Relaxed point defects in Zr5Y2O13 (P1)

Each is one defect in a periodic cell, named by the atoms that it adds and removes. Nearby atoms may have rearranged, and its site needn't be the most stable one. Unless it was free, the lattice is the bulk crystal's, which may come from another functional.

One O vacancy (O51Y8Zr20), loosely relaxed in r2SCAN:
79
Lattice="-0.1154 -7.418 6.087 -7.4475 6.1123 0.0556 -3.145 -3.7218 -12.1328" pbc="T T T"
Y -6.149 -2.196 -11.234
O -7.556 -0.364 -10.932
Y -9.681 -0.363 -10.346
O -10.105 1.899 -10.315
O -5.281 -0.745 -9.647
O -6.584 -3.234 -9.296
O -8.587 0.622 -8.573
O -9.53 -1.829 -8.501
Zr -8.561 -3.639 -8.425
Zr -9.566 2.575 -8.417
O -4.348 -4.007 -8.215
Zr -5.233 -1.989 -7.861
O -6.457 -0.1 -7.559
O -5.429 -6.25 -7.537
O -7.354 -2.324 -7.089
Zr -8.453 -0.602 -6.795
O -2.348 -4.315 -6.553
O -3.187 -6.872 -6.531
O -8.75 -4.486 -6.496
O -4.247 -0.749 -6.513
Zr -4.332 -5.032 -6.223
Zr -5.36 1.089 -6.22
O -4.102 -9.286 -5.867
O -5.146 -3.143 -5.817
O -6.381 -5.595 -5.303
O -7.405 0.602 -5.337
Y -7.298 -3.446 -5.126
Y -8.295 2.755 -5.139
O -8.662 -1.611 -4.856
O -2.257 -1.527 -4.89
Y -3.344 -7.731 -4.329
O -3.76 -5.472 -4.29
Y -4.382 -1.582 -4.308
O -4.826 0.666 -4.285
O -7.447 4.183 -3.539
O -6.457 -1.99 -3.436
Zr -6.786 -6.496 -3.345
Zr -7.787 -0.304 -3.3
O -7.697 -4.505 -3.177
O -8.69 1.704 -3.174
O -2.218 -6.768 -2.565
O -3.274 -0.578 -2.566
O -3.21 -9.181 -2.472
Zr -3.235 -4.821 -2.365
O -4.204 -3.022 -2.444
Zr -4.277 1.332 -2.361
O -5.432 -5.293 -2.124
O -6.446 0.84 -2.111
Zr -6.362 -3.306 -1.758
Zr -7.416 2.93 -1.744
O -1.167 -1.281 -1.501
O -2.078 -3.493 -1.042
O -8.406 -3.414 -1.006
Zr -3.206 -1.738 -0.758
Zr -2.129 -7.853 -0.75
O -3.414 -5.728 -0.464
O -5.459 -1.975 -0.458
O -4.423 0.422 -0.467
O -6.381 4.198 -0.412
Zr -6.529 -0.134 -0.159
Zr -0.059 -0.07 -0.183
O -6.234 -4.409 0.244
O -7.287 1.801 0.218
O -2.078 -0.61 0.739
O -8.472 -0.681 0.766
Y -1.99 -4.616 0.897
O -3.41 -2.777 1.164
Y -5.526 -2.814 1.775
O -5.957 -0.585 1.817
O -1.139 -3.182 2.486
Zr -1.48 -7.677 2.698
Zr -2.506 -1.496 2.702
O -2.405 -5.677 2.828
O -4.408 -1.841 3.544
O -5.387 -4.285 3.646
O -7.621 -0.349 3.983
Zr -1.076 -4.433 4.278
O -3.21 -4.755 5.036
Zr -4.316 -3.025 5.337

One O vacancy (O51Y8Zr20, charge +1, atomic moments summing to 0.7 μB), loosely relaxed in r2SCAN:
79
Lattice="-0.1154 -7.418 6.087 -7.4475 6.1123 0.0556 -3.145 -3.7218 -12.1328" pbc="T T T"
Y -6.111 -2.196 -11.245
O -7.567 -0.391 -10.929
Y -9.695 -0.314 -10.334
O -10.087 1.967 -10.312
O -5.269 -0.779 -9.662
O -6.588 -3.247 -9.311
O -8.604 0.659 -8.559
O -9.49 -1.825 -8.486
Zr -8.539 -3.65 -8.38
Zr -9.54 2.622 -8.408
O -4.362 -3.984 -8.226
Zr -5.285 -2.022 -7.915
Zr -4.23 -8.122 -7.8
O -6.467 -0.158 -7.593
O -5.426 -6.227 -7.514
O -7.32 -2.378 -7.094
Zr -8.48 -0.67 -6.877
Zr -7.453 -6.741 -6.77
O -2.409 -4.17 -6.553
O -3.172 -6.849 -6.543
O -8.749 -4.486 -6.484
O -4.352 -0.846 -6.418
Zr -4.317 -5.01 -6.208
Zr -5.402 1.028 -6.242
O -4.062 -9.247 -5.851
O -5.182 -3.212 -5.721
O -7.511 0.701 -5.503
O -6.395 -5.629 -5.285
Y -8.316 2.885 -5.193
Y -7.318 -3.457 -5.091
O -8.602 -1.571 -4.918
O -2.303 -1.458 -4.901
Y -3.262 -7.703 -4.252
O -3.68 -5.507 -4.286
Y -4.412 -1.69 -4.225
O -5.206 0.477 -4.196
Zr -7.545 -0.128 -3.59
Zr -6.789 -6.528 -3.36
O -6.508 -1.988 -3.327
O -8.592 1.795 -3.26
O -7.664 -4.526 -3.147
O -3.317 -0.615 -2.556
O -5.332 3.04 -2.502
O -3.212 -9.109 -2.426
O -1.732 -6.731 -2.444
Zr -3.16 -4.985 -2.364
Zr -4.314 1.278 -2.357
O -4.192 -3.105 -2.346
O -5.439 -5.356 -2.114
O -6.561 0.757 -1.956
Zr -7.416 2.9 -1.768
Zr -6.305 -3.442 -1.74
O -1.196 -1.301 -1.524
O -2.024 -3.579 -1.044
O -8.376 -3.255 -1.049
Zr -2.425 -7.833 -0.773
Zr -3.146 -1.827 -0.794
O -5.656 -1.941 -0.46
O -4.422 0.453 -0.441
O -6.373 4.224 -0.437
O -3.439 -5.832 -0.347
Zr -0.065 -0.065 -0.192
Zr -6.45 -0.064 0.008
O -6.208 -4.442 0.238
O -7.232 1.849 0.312
O -8.419 -0.671 0.596
O -2.045 -0.621 0.736
Y -1.955 -4.645 0.9
O -3.413 -2.776 1.117
Y -5.522 -2.835 1.758
O -5.901 -0.556 1.863
O -7.558 -3.154 2.521
O -1.153 -3.202 2.513
Zr -1.511 -7.678 2.682
O -2.525 -5.758 2.744
Zr -2.507 -1.506 2.699
O -4.414 -1.881 3.541
O -7.659 -0.326 3.969
O -3.202 -4.76 4.998

One O vacancy (O51Y8Zr20, charge +2), loosely relaxed in r2SCAN:
79
Lattice="-0.1154 -7.418 6.087 -7.4475 6.1123 0.0556 -3.145 -3.7218 -12.1328" pbc="T T T"
Y -6.149 -2.254 -11.235
O -7.539 -0.432 -10.967
Y -9.652 -0.349 -10.339
O -10 1.987 -10.313
O -5.259 -0.827 -9.652
O -6.556 -3.249 -9.263
O -8.435 0.806 -8.605
O -9.399 -1.72 -8.493
Zr -8.549 -3.595 -8.428
Zr -9.773 2.445 -8.334
O -4.334 -4.081 -8.177
Zr -5.269 -1.988 -7.789
O -6.393 -0.151 -7.54
O -5.496 -6.239 -7.447
O -7.329 -2.312 -7.055
Zr -8.497 -0.555 -6.817
O -3.219 -6.921 -6.514
O -2.37 -4.503 -6.462
O -8.789 -4.412 -6.523
O -4.185 -0.697 -6.507
Zr -5.381 1.13 -6.217
Zr -4.382 -5.107 -6.145
O -5.114 -3.15 -5.858
O -4.117 -9.312 -5.85
O -7.385 0.595 -5.334
O -6.548 -5.515 -5.194
Y -7.292 -3.389 -5.196
Y -8.258 2.718 -5.173
O -2.199 -1.6 -5.008
O -8.658 -1.581 -4.873
Y -3.312 -7.809 -4.318
Y -4.343 -1.577 -4.337
O -4.871 0.653 -4.288
O -3.976 -5.638 -4.196
O -6.438 -2.083 -3.543
O -7.442 4.163 -3.535
Zr -6.627 -6.651 -3.397
Zr -7.751 -0.304 -3.344
O -8.762 1.67 -3.258
O -3.245 -0.595 -2.606
O -2.197 -6.759 -2.55
O -3.224 -9.202 -2.411
Zr -3.195 -4.81 -2.422
O -4.188 -3.03 -2.435
Zr -4.267 1.324 -2.388
O -5.861 -5.126 -2.229
O -6.519 0.923 -2.114
Zr -6.251 -3.148 -1.65
Zr -7.396 2.958 -1.746
O -1.138 -1.212 -1.513
O -7.527 -1.372 -1.406
O -8.419 -3.71 -1.285
O -1.985 -3.483 -1.064
Zr -2.107 -8.039 -0.829
Zr -3.109 -1.758 -0.752
O -3.587 -5.529 -0.55
O -4.455 0.464 -0.493
O -5.276 -1.948 -0.368
O -6.39 4.204 -0.397
Zr -6.487 -0.091 -0.104
O -6.227 -4.345 0.277
O -7.247 1.795 0.291
O -1.138 -6.76 0.683
O -2.051 -0.643 0.769
Y -1.997 -4.627 0.888
O -3.359 -2.801 1.202
Y -5.492 -2.821 1.811
O -5.985 -0.567 1.82
O -1.118 -3.184 2.556
Zr -1.459 -7.641 2.653
Zr -2.529 -1.533 2.719
O -2.439 -5.674 2.814
O -4.43 -1.822 3.559
O -5.334 -4.263 3.687
O -7.632 -0.27 3.94
Zr -1.138 -4.456 4.296
O -3.172 -4.783 5.029
Zr -4.349 -3.079 5.323
Zr -7.6 -1.339 5.944
